Relaxed crystal structures

SmPt3Si (P4mm), relaxed in r2SCAN:
{"group": "P4mm", "cell": {"a": 4.063, "c": 5.452}, "sites": [["Sm", "1a", 0, 0, 0], ["Pt", "1b", 0.5, 0.5, 0.1534], ["Pt", "2c", 0.5, 0, 0.5065], ["Si", "1b", 0.5, 0.5, 0.7358]]}

Ba2Pt2SiP (P21), relaxed in r2SCAN:
{"group": "P2_1", "cell": {"a": 6.617, "b": 6.594, "c": 6.642, "beta": 88.57}, "sites": [["Ba", "2a", 0.1254, 0.136, 0.8801], ["Ba", "2a", 0.3771, 0.887, 0.367], ["Pt", "2a", 0.4027, 0.4154, 0.1503], ["Pt", "2a", 0.0969, 0.6078, 0.6562], ["Si", "2a", 0.8468, 0.8568, 0.594], ["P", "2a", 0.6633, 0.1733, 0.09]]}

Ra2Pt2SiP (P21), relaxed in r2SCAN:
{"group": "P2_1", "cell": {"a": 6.702, "b": 6.709, "c": 6.742, "beta": 88.48}, "sites": [["Ra", "2a", 0.1306, 0.138, 0.8837], ["Ra", "2a", 0.3729, 0.8816, 0.372], ["Pt", "2a", 0.4003, 0.413, 0.1521], ["Pt", "2a", 0.0967, 0.6075, 0.6549], ["Si", "2a", 0.8501, 0.8583, 0.5948], ["P", "2a", 0.6594, 0.1685, 0.092]]}

Ba2Pt2SiAs (P21), relaxed in r2SCAN:
{"group": "P2_1", "cell": {"a": 6.704, "b": 6.692, "c": 6.762, "beta": 88.27}, "sites": [["Ba", "2a", 0.1294, 0.136, 0.8794], ["Ba", "2a", 0.375, 0.883, 0.37], ["Pt", "2a", 0.3939, 0.4109, 0.1658], ["Pt", "2a", 0.0853, 0.6013, 0.649], ["Si", "2a", 0.8507, 0.8537, 0.5895], ["As", "2a", 0.6693, 0.1714, 0.0883]]}

BaLaPt2Si2 (P21), relaxed in r2SCAN:
{"group": "P2_1", "cell": {"a": 6.575, "b": 6.53, "c": 6.559, "beta": 90.87}, "sites": [["Ba", "2a", 0.1238, 0.134, 0.8815], ["La", "2a", 0.377, 0.8794, 0.3807], ["Pt", "2a", 0.4142, 0.4199, 0.1684], ["Pt", "2a", 0.0952, 0.5952, 0.6534], ["Si", "2a", 0.832, 0.8359, 0.5863], ["Si", "2a", 0.6508, 0.1604, 0.0945]]}

RaBaPt2Si2 (P21), relaxed in r2SCAN:
{"group": "P2_1", "cell": {"a": 6.728, "b": 6.717, "c": 6.731, "beta": 89.9}, "sites": [["Ra", "2a", 0.1379, 0.1378, 0.8875], ["Ba", "2a", 0.3631, 0.8622, 0.3885], ["Pt", "2a", 0.4058, 0.4053, 0.1564], ["Pt", "2a", 0.0963, 0.5948, 0.654], ["Si", "2a", 0.8465, 0.8462, 0.597], ["Si", "2a", 0.65, 0.1501, 0.0993]]}

RaPtSi (P21/c), relaxed in r2SCAN:
{"group": "P2_1/c", "cell": {"a": 6.838, "b": 6.881, "c": 7.925, "beta": 118.52}, "sites": [["Ra", "4e", 0.3186, 0.6309, 0.1181], ["Pt", "4e", 0.1004, 0.1094, 0.1759], ["Si", "4e", 0.1682, 0.1482, 0.9055]]}

RaPtSi (P-6m2), relaxed in r2SCAN:
{"group": "P-6m2", "cell": {"a": 4.193, "c": 5.276}, "sites": [["Ra", "1a", 0, 0, 0], ["Pt", "1d", "1/3", "2/3", 0.5], ["Si", "1f", "2/3", "1/3", 0.5]]}

Ra2Pt2SiP (P21), relaxed in r2SCAN:
{"group": "P2_1", "cell": {"a": 6.782, "b": 6.934, "c": 7.855, "beta": 119.41}, "sites": [["Ra", "2a", 0.3122, 0.6309, 0.8824], ["Ra", "2a", 0.672, 0.4021, 0.6156], ["Pt", "2a", 0.0713, 0.1227, 0.9189], ["Pt", "2a", 0.9077, 0.899, 0.578], ["Si", "2a", 0.1586, 0.1668, 0.6589], ["P", "2a", 0.8115, 0.8551, 0.8353]]}
